Relaxed structures from a DFT study of the aqueous cleavage of the Si-C bond of SiF-CH2 at a corner of the cage Si4(CH2)6, whose other corners bear H (a cluster model of SiC) by HF; 3 further explicit waters

They can include metastable forms and fragments. Learned potentials proposed many of the starting structures.

The reactants' complex (6 C, 2 F, 22 H, 3 O and 4 Si atoms, singlet), relaxed in B3LYP-D4 in a continuum of water:
37
pbc="F F F"
F -1.986 1.809 0.056
Si -1.264 0.316 0.042
C -2.578 -0.975 0.259
Si -1.794 -2.693 0.247
C -0.897 -2.918 -1.388
Si 0.43 -1.611 -1.63
C 1.646 -1.725 -0.203
Si 0.791 -1.466 1.45
C -0.54 -2.777 1.643
C -0.04 0.228 1.432
C -0.396 0.086 -1.58
F 0.925 3.636 -2.148
O 2.703 2.234 -0.514
O 1.56 3.656 1.558
O -0.415 4.125 -0.207
H -3.319 -0.907 -0.556
H -3.107 -0.823 1.216
H -2.85 -3.732 0.42
H -0.434 -3.921 -1.417
H -1.624 -2.865 -2.217
H 1.126 -1.797 -2.935
H 2.448 -0.976 -0.331
H 2.126 -2.72 -0.213
H 1.772 -1.536 2.571
H -0.071 -3.777 1.656
H -1.056 -2.641 2.611
H 0.731 1.007 1.305
H -0.543 0.399 2.4
H -1.115 0.163 -2.414
H 0.369 0.869 -1.716
H 2.042 3.078 0.915
H 2.432 1.303 -0.483
H 2.139 2.633 -1.207
H 1.303 3.067 2.283
H -1.071 3.409 -0.105
H 0.322 3.854 -1.34
H 0.236 3.989 0.538

The products' complex (6 C, 2 F, 22 H, 3 O and 4 Si atoms, singlet), relaxed in B3LYP-D4 in a continuum of water:
37
pbc="F F F"
F 1.608 0.993 0.902
Si 1.793 -0.076 -0.307
C 1.567 0.753 -1.931
Si -0.142 0.643 -2.744
C -0.742 -1.128 -2.6
Si -0.945 -1.628 -0.803
C -2.185 -0.489 0.011
Si -1.931 1.363 -0.19
C -1.403 1.772 -1.948
C -3.488 2.295 0.268
C 0.765 -1.565 0.006
F 3.369 -0.474 -0.126
O 1.804 -1.795 3.657
O -0.032 0.265 3.321
O 4.25 -1.094 2.562
H 2.261 0.25 -2.63
H 1.894 1.805 -1.864
H 0.038 1.027 -4.173
H -1.712 -1.225 -3.119
H -0.029 -1.808 -3.098
H -1.421 -3.037 -0.697
H -2.267 -0.727 1.087
H -3.167 -0.73 -0.44
H -0.842 1.791 0.729
H -2.308 1.72 -2.582
H -1.053 2.819 -1.985
H -3.34 3.383 0.172
H -3.788 2.078 1.306
H 1.325 -2.42 -0.418
H 0.688 -1.744 1.092
H -4.319 2.004 -0.396
H 1.507 -2.566 3.151
H 2.673 -1.551 3.256
H 0.621 -0.466 3.43
H 0.238 0.701 2.498
H 4.113 -0.853 1.629
H 4.599 -0.289 2.975

An intermediate (6 C, 2 F, 22 H, 3 O and 4 Si atoms, singlet), relaxed in B3LYP-D4 in a continuum of water:
37
pbc="F F F"
F 1.01 0.682 -2.361
Si 0.584 1.202 -0.744
C -0.83 2.447 -0.48
Si -1.59 2.335 1.229
C -0.241 2.256 2.538
Si 0.841 0.727 2.355
C -0.253 -0.797 2.397
Si -1.475 -0.701 0.97
C -2.607 0.761 1.313
C -0.542 -0.418 -0.618
C 1.732 0.762 0.706
F 1.68 2.568 -1.189
O 2.942 -2.706 -1.305
O 1.454 -1.708 -3.143
O -0.774 -2.971 -3.064
H -1.639 2.226 -1.201
H -0.498 3.481 -0.664
H -2.456 3.531 1.485
H 0.39 3.161 2.471
H -0.705 2.256 3.541
H 1.834 0.686 3.474
H 0.377 -1.699 2.298
H -0.793 -0.867 3.358
H -2.285 -1.962 0.916
H -3.411 0.807 0.558
H -3.082 0.651 2.304
H -1.271 -0.4 -1.451
H 0.101 -1.303 -0.784
H 2.588 1.451 0.769
H 2.136 -0.254 0.545
H 2.042 -2.125 -2.411
H 2.933 -2.111 -0.536
H 2.593 -3.549 -0.97
H 0.558 -2.213 -3.144
H 1.261 -0.765 -2.853
H -1.277 -2.947 -3.894
H -1.325 -2.496 -2.418
